Relaxed structures: amorphous SiO2/HfO2 with an oxide layer of 75% P and 25% Mg

Each slab has the added oxide between SiO2 below and HfO2 above. Learned potentials melted, quenched and relaxed it. DFT then relaxed only its middle, for up to 12 steps.

A slab (Hf24Mg2O113P6Si24), relaxed in r2SCAN:
169
Lattice="10.5 0 0 0 10.5 0 0 0 30" pbc="T T F"
O 8.882 0.385 5.125
O 0.942 1.291 5.218
O 0.524 9.231 5.347
O 6.196 0.616 5.437
O 3.593 0.827 5.352
O 0.556 6.672 5.579
Si 10.387 0.167 5.705
O 7.774 2.646 5.918
O 2.601 3.229 5.86
Si 7.65 1.052 5.97
Si 2.325 1.642 5.961
O 9.667 4.363 6.076
O 2.803 8.039 6.084
Si 1.197 8.036 6.2
Si 4.857 0.524 6.335
O 7.023 5.058 6.34
O 5.389 7.23 6.267
Si 0.125 5.529 6.645
Si 8.195 3.984 6.697
O 4.294 5.002 6.671
Si 5.708 5.776 6.928
Si 4.173 8.086 6.944
O 4.696 9.592 7.037
Si 2.924 4.26 7.075
O 10.269 0.291 7.315
O 1.544 5.079 7.305
O 7.701 0.554 7.522
O 2.305 1.253 7.564
O 4.858 1.587 7.593
O 9.619 6.216 7.739
O 0.794 8.129 7.797
O 8.791 8.791 8.219
Si 8.999 10.402 8.225
O 8.339 3.732 8.293
O 3.883 7.493 8.438
Si 3.509 1.893 8.471
O 3.242 3.494 8.48
O 5.988 5.991 8.516
Si 9.894 7.629 8.476
Si 4.846 6.651 9.459
O 9.083 0.484 9.743
O 3.805 1.121 9.864
Si 8.52 4.289 9.859
O 10.265 7.469 10.034
O 6.598 1.172 10.117
O 10.005 4.902 10.095
O 5.357 7.927 10.269
O 4.327 5.408 10.389
O 7.559 5.458 10.605
Si 8.103 1.363 10.702
O 8.414 2.932 10.693
Si 5.144 1.183 10.812
Si 10.362 6.193 11.017
O 4.982 2.76 11.318
Si 4.233 4.191 11.491
O 5.255 10.227 11.639
O 2.638 3.857 11.684
O 1.323 5.95 11.724
Si 5.603 8.627 11.671
Si 7.72 6.383 11.993
O 7.031 7.897 12.061
O 9.312 6.516 12.2
O 8.215 0.898 12.267
P 1.557 4.598 12.537
O 0.285 3.839 12.599
O 4.443 8.011 12.667
O 4.715 4.827 12.878
O 7.165 5.543 13.248
P 7.755 1.63 13.634
O 8.287 3.034 13.643
O 6.266 1.44 13.734
O 2.12 4.887 13.915
Si 5.775 5.269 13.979
P 4.264 7.786 14.189
Mg 10.114 3.263 14.363
O 2.879 7.275 14.505
O 0.897 1.807 14.563
O 5.33 6.73 14.597
O 8.53 0.922 14.778
O 3.379 1.315 14.862
O 4.447 9.069 14.957
Mg 5.143 0.524 15.109
O 5.683 4.205 15.212
P 1.957 1.038 15.284
O 1.7 10.028 15.414
O 10.424 4.866 15.756
Hf 1.958 5.661 15.816
O 8.947 9.226 15.896
O 7.786 4.892 16.058
Si 8.087 0.08 16.165
O 0.994 7.313 16.206
O 6.529 10.446 16.241
Hf 2.789 8.62 16.55
P 6.423 4.391 16.608
O 1.815 1.513 16.844
O 2.501 3.936 16.788
Si 9.229 5.181 16.84
O 3.414 6.674 16.975
Hf 10.114 8.419 17.181
O 6.535 3.097 17.38
O 5.701 5.418 17.419
O 9.052 6.712 17.379
O 8.713 0.737 17.524
P 2.62 2.638 17.581
O 4.06 2.194 17.71
O 4.139 9.397 17.68
O 9.243 4.12 18.011
O 1.444 9.057 18.037
Hf 4.287 6.139 18.828
O 1.955 2.716 18.943
O 9.281 8.987 18.922
O 6.088 7.539 18.988
O 6.355 0.653 19.137
O 2.341 5.734 19.12
Hf 5.532 2.537 19.174
Hf 5.263 9.396 19.297
Hf 8.483 0.42 19.465
O 4.5 4.227 19.736
Hf 8.11 7.403 19.689
O 9.595 2.102 19.823
O 9.716 6.109 19.803
Hf 8.931 4.124 19.979
O 3.727 7.867 19.995
Hf 1.975 9.323 19.994
O 3.632 0.211 20.06
O 7.232 2.825 20.242
O 7.349 5.582 20.324
O 7.346 9.273 20.335
O 0.701 0.225 20.491
Hf 1.078 5.966 20.539
Hf 0.957 2.165 20.573
O 0.341 4.064 20.865
O 1.012 7.874 20.85
O 5.045 2.296 21.366
O 5.034 5.896 21.545
O 5.139 9.335 21.5
O 8.446 0.632 21.88
O 8.436 7.531 21.867
O 2.58 2.332 21.974
O 8.469 4.049 22.039
Hf 4.187 4.124 21.989
O 2.617 5.758 22.022
Hf 4.111 0.561 22.051
Hf 4.138 7.616 22.094
O 2.735 9.363 22.104
Hf 7.012 2.334 22.31
Hf 7.011 5.837 22.31
Hf 7.012 9.335 22.313
O 6.122 0.584 22.935
O 6.123 4.085 22.928
O 6.121 7.585 22.937
O 0.097 2.325 22.966
O 0.096 5.83 22.969
O 0.096 9.329 22.978
Hf 9.534 0.583 23.683
Hf 9.535 4.083 23.67
Hf 9.534 7.583 23.678
O 3.174 0.581 23.856
Hf 1.847 2.33 23.903
O 3.176 4.085 23.854
Hf 1.848 5.831 23.905
O 3.178 7.583 23.866
Hf 1.849 9.328 23.908
O 8.32 2.332 24.029
O 8.318 5.827 24.025
O 8.317 9.329 24.035
O 0.809 4.078 24.742
O 0.807 7.577 24.75
O 0.808 0.583 24.752

A slab (Hf24Mg2O113P6Si24), relaxed in r2SCAN:
169
Lattice="10.5 0 0 0 10.5 0 0 0 30" pbc="T T F"
O 8.595 2.858 5.378
O 10.207 0.818 5.643
O 0.786 3.398 5.554
O 5.875 2.416 5.7
O 2.65 5.409 5.717
O 3.262 2.797 5.853
O 3.583 8.041 5.926
O 1.741 9.798 5.919
Si 10.053 2.413 5.981
O 4.184 0.282 6.139
Si 7.246 3.088 6.279
Si 2.167 3.931 6.258
O 9.866 8.601 6.337
Si 4.482 1.883 6.384
O 5.073 6.066 6.491
Si 3.532 6.531 6.53
O 7.477 7.368 6.528
Si 3.209 9.513 6.514
Si 0.245 10.005 6.453
O 7.181 4.684 6.562
Si 6.567 6.095 7.065
Si 8.673 8.107 7.361
O 10.048 2.59 7.591
O 7.49 2.323 7.689
O 2.063 4.099 7.892
O 4.572 2.184 7.973
O 0.291 10.341 8.043
O 2.935 6.519 8.051
O 3.147 9.309 8.116
O 8.343 9.506 8.155
Si 8.811 2.454 8.611
O 8.938 7.068 8.63
O 6.499 6.269 8.686
Si 2.335 5.307 8.963
Si 9.527 10.202 9.053
O 8.991 1.133 9.528
Si 4.101 1.838 9.525
O 2.988 0.685 9.688
O 8.738 3.668 9.668
Si 7.641 6.875 9.67
Si 3.155 9.585 9.657
O 0.987 5.577 9.752
O 3.698 5.263 9.889
O 4.611 9.135 10.136
O 5.416 1.404 10.396
O 9.992 9.333 10.384
O 3.358 2.932 10.475
O 6.931 8.058 10.532
O 2.03 8.796 10.46
O 8.17 5.913 10.819
Si 8.736 4.449 11.077
Si 3.653 4.335 11.202
Si 5.606 8.628 11.276
Si 0.681 8.693 11.337
Si 0.892 5.588 11.376
O 10.201 4.548 11.75
O 0.508 7.113 11.751
Si 5.368 0.916 11.95
O 5.186 4.193 11.887
O 2.319 4.997 11.912
O 7.667 3.779 12.104
O 6.037 9.963 12.124
O 4.696 7.651 12.22
O 3.886 0.988 12.592
O 0.898 9.425 12.747
O 6.213 2.019 12.81
P 6.315 3.566 12.813
O 6.555 6.876 13.531
O 3.172 3.353 13.582
Si 4.896 7.103 13.749
O 1.585 1.202 13.799
Si 3.114 1.702 13.843
O 8.996 6.201 13.849
O 4.151 5.634 13.903
O 6.281 4.055 14.202
O 8.255 8.597 14.221
Si 1.125 10.18 14.178
P 7.867 7.044 14.338
P 3.127 4.634 14.56
O 1.782 5.279 14.577
O 10.068 10.307 14.745
O 4.427 8.007 14.945
Mg 0.096 6.163 15.097
O 3.815 1.381 15.236
O 2.126 9.537 15.245
P 9.264 9.15 15.398
O 8.703 3.754 15.727
O 10.167 7.995 15.708
O 7.49 6.772 15.771
O 3.654 4.098 15.872
Mg 6.818 3.926 16.139
O 8.369 9.722 16.45
Hf 3.722 9.166 16.55
P 9.717 3.792 16.838
O 0.061 5.125 16.756
O 6.029 2.147 16.895
O 0.136 2.555 16.896
O 5.723 9.103 16.922
Hf 4.13 2.324 17.003
O 6.072 5.33 17.411
Hf 6.793 7.3 17.602
Hf 6.869 0.099 17.823
O 3.685 0.473 17.816
O 3.408 7.946 18.03
O 9.089 3.906 18.245
O 8.595 6.748 18.274
O 3.9 3.771 18.515
O 8.35 1.209 18.621
O 0.36 7.873 18.626
O 0.238 10.427 18.588
Hf 10.478 2.003 18.939
Hf 10.447 5.733 18.887
O 7.377 8.942 18.879
O 0.804 3.89 19.293
Hf 5.594 4.812 19.278
P 0.38 9.168 19.416
O 5.893 0.704 19.468
O 6.387 6.684 19.619
O 1.95 1.801 19.653
O 1.799 6.004 19.807
O 6.788 3.451 19.879
Hf 3.606 0.594 19.999
Hf 3.094 7.557 20.002
Hf 2.621 3.895 20.118
Hf 8.163 7.54 20.139
O 1.745 9.228 20.156
Hf 7.487 1.731 20.339
O 4.161 5.678 20.509
O 9.697 9.098 20.473
O 9.476 2.2 20.641
O 9.467 6.017 20.584
O 4.232 9.236 20.595
O 4.177 2.39 20.677
O 2.977 0.574 22.242
O 8.228 0.579 22.236
O 2.974 4.077 22.24
O 8.222 4.079 22.237
O 2.976 7.577 22.243
O 8.225 7.571 22.24
O 0.253 0.572 22.438
O 5.505 0.574 22.429
O 0.251 4.074 22.443
O 5.501 4.074 22.43
O 0.253 7.567 22.441
O 5.503 7.574 22.431
Hf 4.387 2.323 22.721
Hf 9.639 2.323 22.724
Hf 4.387 5.823 22.72
Hf 9.637 5.821 22.73
Hf 4.386 9.324 22.724
Hf 9.64 9.321 22.723
Hf 1.724 0.571 23.828
Hf 6.974 0.574 23.82
Hf 1.725 4.071 23.829
Hf 6.971 4.073 23.821
Hf 1.724 7.57 23.83
Hf 6.972 7.572 23.822
O 3.017 2.322 24.194
O 5.824 2.323 24.247
O 8.265 2.325 24.193
O 3.021 5.823 24.197
O 5.825 5.824 24.246
O 8.266 5.822 24.201
O 3.018 9.326 24.2
O 5.826 9.324 24.248
O 8.266 9.326 24.19
O 0.576 2.322 24.254
O 0.578 5.821 24.261
O 0.576 9.319 24.253

A slab (Hf24Mg2O113P6Si24), relaxed in r2SCAN:
169
Lattice="10.5 0 0 0 10.5 0 0 0 30" pbc="T T F"
O 2.804 2.815 5.402
O 8.186 3.61 5.384
O 5.684 2.677 5.55
O 4.209 0.537 5.613
O 9.304 6.249 5.64
O 0.268 4.088 5.723
O 7.726 0.898 5.768
O 0.856 7.983 5.825
Si 4.201 2.12 5.975
O 6.186 9.282 6.046
Si 7.235 2.443 6.058
Si 9.264 4.665 6.057
O 3.549 8.567 6.133
O 8.827 8.846 6.066
Si 1.425 3.113 6.294
Si 9.853 7.605 6.376
Si 4.667 9.713 6.434
Si 7.643 9.903 6.459
O 0.707 1.694 6.688
Si 2.077 8.446 6.809
O 1.689 9.894 7.413
O 4.124 2.274 7.581
O 8.797 4.752 7.611
O 7.365 2.613 7.68
O 1.978 3.761 7.679
Si 0.971 0.713 7.971
O 2.145 7.383 8.041
O 10.065 7.369 8.003
O 4.688 10.034 8.023
O 7.71 10.076 8.07
Si 2.926 2.761 8.548
Si 7.881 3.848 8.598
O 10.11 0.345 8.733
O 1.993 1.491 8.978
Si 0.854 7.152 9.006
O 6.543 4.5 9.222
Si 8.7 10.334 9.304
O 3.612 3.622 9.673
Si 4.64 9.8 9.671
O 0.886 5.734 9.759
O 8.892 3.575 9.853
O 6.866 6.87 10.047
O 8.679 8.891 10.049
O 0.946 8.383 10.089
O 3.524 8.725 10.237
O 6.066 9.289 10.268
O 4.408 0.729 10.447
O 8.154 0.904 10.384
Si 6.434 5.411 10.56
Si 7.288 8.296 10.623
O 4.906 5.381 11.115
Si 2.193 8.346 11.143
Si 3.825 4.158 11.159
Si 8.887 4.005 11.43
Si 1.167 5.485 11.354
O 7.539 4.904 11.644
O 2.338 4.437 11.714
O 1.897 6.88 11.836
Si 7.888 1.239 11.946
Si 4.735 1.402 11.904
O 10.237 4.842 11.864
O 4.495 2.983 11.997
O 6.303 1.244 12.232
O 7.6 8.103 12.203
O 8.673 2.624 12.276
O 2.21 9.353 12.39
O 8.404 0.042 12.917
O 3.75 0.822 13.042
Si 7.969 9.079 13.418
Si 3.008 10.022 13.621
O 4.234 9.144 14.236
O 9.299 8.607 14.297
O 6.641 8.976 14.349
O 1.879 10.217 14.777
O 4.996 7.083 15.218
P 5.365 8.569 15.163
O 1.989 6.073 15.258
O 1.662 3.638 15.867
P 9.201 8.596 15.859
P 1.222 5.056 16.143
O 8.648 10.094 16.085
O 8.173 7.552 16.176
O 3.484 0.737 16.316
O 6.89 4.611 16.27
O 10.205 5.281 16.25
P 2.329 10.269 16.331
O 5.505 9.079 16.549
O 5.344 2.583 16.567
Mg 3.26 2.702 16.555
Hf 3.452 6.754 16.626
O 10.45 8.44 16.668
O 2.665 8.795 16.679
O 4.461 4.861 16.843
P 5.724 3.993 17.048
O 1.183 0.366 17.148
Hf 8.265 5.736 17.227
P 8.511 0.504 17.384
O 9.348 1.731 17.387
O 1.811 5.536 17.551
O 7.052 0.604 17.711
O 6.96 6.702 18.391
O 3.615 2.636 18.497
O 6.181 3.715 18.521
O 8.851 4.285 18.526
O 4.051 7.106 18.455
Mg 5.567 8.469 18.517
O 9.152 10.105 18.538
Hf 5.38 1.627 18.717
O 9.465 6.767 18.691
O 4.626 10.292 18.848
O 0.972 3.228 18.892
Hf 0.148 8.472 18.876
Hf 0.484 1.321 19.034
Hf 0.336 5.142 19.197
O 1.374 7.133 19.505
O 1.423 9.874 19.465
O 6.996 1.669 20.113
O 6.924 8.769 20.064
Hf 2.857 3.279 20.242
Hf 7.881 3.688 20.207
Hf 7.931 6.949 20.184
Hf 3.212 6.606 20.259
Hf 3.22 10.361 20.282
Hf 8.02 10.427 20.37
O 9.598 1.366 20.539
O 1.872 1.509 20.494
O 1.805 4.995 20.522
O 9.5 8.609 20.611
O 4.396 1.616 20.69
O 4.249 4.946 20.684
O 6.972 5.268 20.679
O 9.554 5.01 20.768
O 3.994 8.503 20.757
O 3.128 3.298 22.353
O 8.379 3.306 22.356
O 3.134 6.804 22.352
O 8.382 6.802 22.358
O 3.132 10.309 22.357
O 8.383 10.302 22.357
O 0.41 6.801 22.546
O 5.662 10.303 22.547
O 0.407 3.303 22.552
O 5.657 3.301 22.55
O 5.66 6.804 22.554
O 0.409 10.302 22.554
Hf 4.543 1.551 22.84
Hf 9.795 1.552 22.84
Hf 4.546 5.052 22.836
Hf 9.793 5.053 22.841
Hf 4.547 8.554 22.838
Hf 9.796 8.551 22.841
Hf 1.881 3.301 23.94
Hf 7.128 3.301 23.94
Hf 1.881 6.801 23.936
Hf 7.132 6.802 23.944
Hf 1.881 10.302 23.942
Hf 7.13 10.302 23.94
O 3.174 1.554 24.316
O 8.422 1.555 24.311
O 3.176 5.051 24.306
O 8.425 5.054 24.316
O 3.175 8.554 24.308
O 8.426 8.552 24.314
O 0.733 1.553 24.368
O 5.981 1.551 24.367
O 0.734 5.055 24.366
O 5.983 5.052 24.365
O 0.734 8.549 24.367
O 5.984 8.556 24.368

A slab (Hf24Mg2O113P6Si24), relaxed in r2SCAN:
169
Lattice="10.5 0 0 0 10.5 0 0 0 30" pbc="T T F"
O 7.322 1.73 5.431
O 6.641 9.567 5.511
O 9.236 10.458 5.54
O 7.77 4.581 5.749
O 7.495 7.1 5.697
O 0.609 8.67 5.656
O 1.306 0.767 5.899
Si 7.697 0.242 5.983
O 10.034 6.24 5.962
O 4.83 7.526 6.099
O 2.22 6.694 6.156
Si 6.352 8.117 6.243
Si 0.179 10.134 6.194
Si 7.357 3.101 6.338
Si 8.454 5.959 6.339
O 3.028 2.708 6.37
O 4.219 4.967 6.459
Si 0.727 7.261 6.457
Si 3.73 6.478 6.723
O 5.844 3.1 6.955
Si 1.938 1.7 7.072
Si 4.263 3.494 7.126
O 8.655 2.882 7.266
O 7.672 0.173 7.617
O 6.643 8.289 7.826
O 0.143 10.117 7.825
O 0.671 2.4 7.872
O 8.443 6.073 7.972
O 0.541 7.594 8.057
O 2.887 0.908 8.158
O 3.634 6.554 8.321
Si 9.725 2.888 8.454
Si 7.491 9.409 8.626
O 3.903 3.24 8.718
Si 0.024 8.908 8.905
O 10.012 4.357 9.088
O 8.915 8.806 9.083
Si 3.652 1.736 9.346
Si 9.052 5.615 9.396
O 5.019 0.957 9.633
O 9.09 1.995 9.681
Si 3.62 6.378 9.885
O 6.759 9.618 10.017
O 2.369 5.406 10.248
O 0.703 9.465 10.249
O 7.836 5.079 10.322
O 9.883 6.691 10.313
O 4.981 5.647 10.387
O 3.552 7.814 10.712
Si 5.89 0.221 10.768
O 2.934 1.758 10.801
Si 8.478 1.766 11.183
O 6.905 1.345 11.336
O 9.266 0.419 11.697
Si 0.065 9.936 11.683
Si 2.094 4.956 11.786
O 4.989 9.841 11.816
Si 7.949 4.707 11.905
Si 10.124 6.806 11.945
O 8.579 3.188 12.004
O 1.464 3.446 11.963
Si 5.117 5.596 12.008
Si 4.363 8.354 12.03
Si 2.038 1.92 12.135
O 1.184 0.524 12.289
O 0.999 6.02 12.306
O 10.197 8.437 12.314
O 6.413 4.751 12.463
O 3.604 5.075 12.489
O 5.372 7.157 12.459
O 8.897 5.886 12.566
O 3.371 8.504 13.329
O 2.812 2.038 13.612
O 1.367 7.443 14.46
P 2.76 7.829 14.604
O 6.394 3.055 14.935
O 3.745 6.572 14.89
P 2.552 2.763 14.984
O 3.688 3.89 15.03
O 1.221 3.425 15.091
O 10.465 0.729 15.176
O 8.903 2.841 15.266
O 2.934 8.943 15.707
P 7.453 3.508 15.813
P 3.866 5.282 15.865
P 9.421 1.523 15.989
O 7.835 4.996 15.983
O 2.707 1.65 16.065
Hf 1.455 10.26 16.231
O 10.416 6.035 16.322
O 8.224 0.729 16.426
O 5.165 5.32 16.533
O 0.247 8.623 16.615
O 2.623 5.304 16.735
Mg 0.4 4.098 16.785
P 0.171 7.207 17.189
O 10.104 2.064 17.259
O 7.358 3.135 17.37
Hf 7.898 5.385 17.998
O 1.617 0.081 18.118
O 1.338 7.005 18.203
O 9.452 7.235 18.261
O 1.569 3.594 18.43
O 9.557 4.351 18.363
O 6.917 7.202 18.423
Hf 8.164 1.513 18.522
O 6.885 10.407 18.504
O 4.064 0.148 18.6
O 4.091 3.53 18.602
O 3.946 7.089 18.667
O 9.41 10.356 18.678
Hf 2.883 1.833 18.799
Hf 2.928 5.296 18.814
Hf 8.022 8.816 18.993
Mg 2.999 8.873 18.96
O 6.681 4.967 19.523
O 6.651 1.934 19.88
Hf 0.351 0.015 20.035
Hf 5.464 0.062 20.013
Hf 0.143 3.7 19.968
Hf 5.446 7.105 19.974
Hf 5.453 3.526 20.092
Hf 0.249 7.047 20.14
O 1.387 8.81 20.135
O 1.444 1.734 20.172
O 1.506 5.406 20.246
O 9.375 1.98 20.256
O 6.658 8.8 20.414
O 4.133 1.817 20.519
O 4.26 5.327 20.509
O 4.225 8.835 20.528
O 9.461 5.444 20.582
O 9.365 8.68 20.551
O 0.075 0.089 22.174
O 5.324 0.089 22.164
O 0.074 3.587 22.171
O 5.322 3.592 22.164
O 0.076 7.092 22.17
O 5.324 7.088 22.162
O 2.797 0.092 22.357
O 8.049 0.089 22.364
O 2.793 3.59 22.356
O 8.048 3.591 22.364
O 2.798 7.09 22.364
O 8.046 7.093 22.358
Hf 3.913 1.841 22.643
Hf 3.91 5.339 22.645
Hf 9.161 5.343 22.649
Hf 3.913 8.842 22.643
Hf 9.165 1.841 22.656
Hf 9.165 8.84 22.655
Hf 6.574 7.089 23.749
Hf 1.331 0.089 23.755
Hf 6.577 0.088 23.75
Hf 1.327 3.588 23.754
Hf 6.574 3.59 23.75
Hf 1.327 7.089 23.754
O 0.032 1.841 24.131
O 5.281 1.842 24.117
O 0.029 5.344 24.122
O 5.277 5.34 24.121
O 0.035 8.839 24.129
O 5.281 8.841 24.118
O 2.476 1.84 24.173
O 7.722 1.84 24.177
O 2.471 5.336 24.174
O 7.719 5.342 24.173
O 2.477 8.843 24.173
O 7.723 8.838 24.177

A slab (Hf24Mg2O113P6Si24), relaxed in r2SCAN:
169
Lattice="10.5 0 0 0 10.5 0 0 0 30" pbc="T T F"
O 2.17 0.05 5.405
O 4.675 0.869 5.43
O 9.89 1.242 5.364
O 7.197 1.579 5.607
O 4.207 8.718 5.767
O 5.341 3.475 5.886
Si 3.661 10.243 6.035
Si 0.76 0.581 6.058
O 4.379 6.017 6.144
Si 5.706 1.906 6.15
O 2.787 3.875 6.247
Si 8.631 1.666 6.358
Si 4.265 4.461 6.599
Si 4.683 7.5 6.757
O 0.191 9.733 6.764
O 8.65 3.185 6.947
O 0.354 4.46 6.915
O 1.183 1.843 6.983
O 6.298 7.531 7.019
Si 1.56 3.396 7.194
O 8.454 5.859 7.322
O 8.646 0.603 7.6
Si 9.352 4.511 7.551
O 3.704 10.429 7.66
O 5.608 1.663 7.767
Si 7.62 7.162 7.906
O 8.622 8.437 7.903
Si 9.533 9.768 7.907
O 3.813 7.754 8.113
O 4.452 4.374 8.224
Si 4.726 0.668 8.69
O 2.054 3.38 8.74
O 9.582 4.357 9.147
O 5.408 9.738 9.24
O 10.458 9.778 9.233
Si 3.209 4.344 9.323
O 6.964 6.815 9.369
Si 4.1 8.751 9.409
O 2.462 5.769 9.498
O 4.348 1.67 9.825
O 3.101 9.891 10.108
O 7.655 3.086 10.514
Si 8.889 4.158 10.61
O 3.901 7.656 10.581
O 1.136 7.769 10.65
Si 2.475 6.836 10.706
Si 0.316 9.202 10.697
O 3.641 3.825 10.806
Si 6.924 6.473 10.969
Si 4.175 2.366 11.246
O 8.241 5.542 11.183
O 9.399 9.269 11.439
O 5.569 5.72 11.549
O 7.53 0.708 11.648
O 1.167 10.219 11.616
Si 2.744 10.369 11.639
O 9.974 3.572 11.695
O 6.979 7.887 11.749
Si 7.133 2.278 11.838
O 3.146 1.387 12.012
O 5.552 2.452 12.047
O 2.772 6.025 12.066
Si 8.776 10.438 12.388
Si 4.313 5.872 12.601
O 9.802 1.112 12.848
O 3.328 9.388 12.811
Si 9.564 2.711 13.044
O 7.942 2.889 13.112
Si 7.02 8.435 13.266
O 4.502 7.265 13.411
O 8.174 9.497 13.546
O 5.667 9.335 13.604
O 4.33 4.669 13.692
P 4.265 8.719 13.859
O 7.165 7.1 14.142
O 10.413 3.209 14.334
O 0.502 5.672 14.598
O 2.278 3.723 14.724
P 0.818 4.246 15.079
P 3.655 4.542 15.142
O 3.767 8.795 15.244
O 8.356 0.788 15.438
O 3.098 5.849 15.616
P 7.069 6.929 15.737
O 9.679 8.375 15.725
O 4.529 3.731 16.007
O 8.331 6.144 16.081
O 5.757 6.306 16.053
O 8.08 3.262 16.346
O 7.074 8.378 16.276
Hf 10.289 6.655 16.355
P 7.873 1.794 16.537
O 0.627 4.28 16.584
O 0.698 0.027 16.715
Mg 3.844 7.293 16.655
Hf 8.65 9.696 16.75
O 6.366 1.531 16.845
O 1.437 7.879 16.965
Mg 6.025 3.532 17.442
P 1.016 9.255 17.542
O 8.547 1.084 17.768
O 10.135 6.165 18.287
O 10.128 9.136 18.321
O 4.475 6.899 18.448
O 4.761 2.425 18.538
O 7.581 9.446 18.505
O 2.12 9.819 18.507
O 2.095 2.855 18.713
O 10.131 2.656 18.753
Hf 0.611 4.401 18.784
O 4.999 9.746 18.758
Hf 1.064 1.188 18.943
O 7.375 6.298 18.864
Hf 6.147 0.958 18.97
O 7.173 3.035 19.113
Hf 6.223 7.933 19.092
O 2.043 5.181 19.82
Hf 8.687 2.512 20.142
Hf 3.69 2.753 20.113
Hf 8.898 6.449 20.134
Hf 3.567 6.372 20.203
Hf 8.878 9.596 20.201
Hf 3.517 9.655 20.211
O 7.634 0.776 20.397
O 2.431 0.969 20.358
O 2.478 8.025 20.378
O 10.22 0.818 20.489
O 9.778 4.524 20.461
O 4.623 4.508 20.642
O 7.609 8.078 20.612
O 4.941 1.074 20.664
O 5.003 8.005 20.716
O 10.109 7.983 20.652
O 3.717 2.74 22.3
O 8.968 2.733 22.296
O 3.709 6.249 22.304
O 8.961 6.243 22.297
O 3.707 9.747 22.301
O 8.958 9.744 22.295
O 0.995 2.741 22.489
O 6.244 2.742 22.488
O 0.988 6.243 22.496
O 6.236 6.244 22.498
O 0.986 9.744 22.495
O 6.235 9.742 22.497
Hf 5.123 0.994 22.784
Hf 10.373 0.993 22.781
Hf 5.128 4.491 22.785
Hf 10.379 4.489 22.78
Hf 5.121 7.995 22.79
Hf 10.373 7.994 22.782
Hf 2.46 2.741 23.883
Hf 7.712 2.738 23.88
Hf 2.458 6.243 23.886
Hf 7.711 6.241 23.882
Hf 2.456 9.745 23.886
Hf 7.708 9.742 23.882
O 9.006 4.488 24.248
O 1.309 0.997 24.31
O 3.751 0.994 24.258
O 6.561 0.995 24.31
O 9.002 0.988 24.255
O 1.315 4.491 24.309
O 3.755 4.492 24.254
O 6.567 4.489 24.309
O 1.309 7.994 24.309
O 3.75 7.999 24.262
O 6.562 7.992 24.312
O 9.002 7.993 24.252
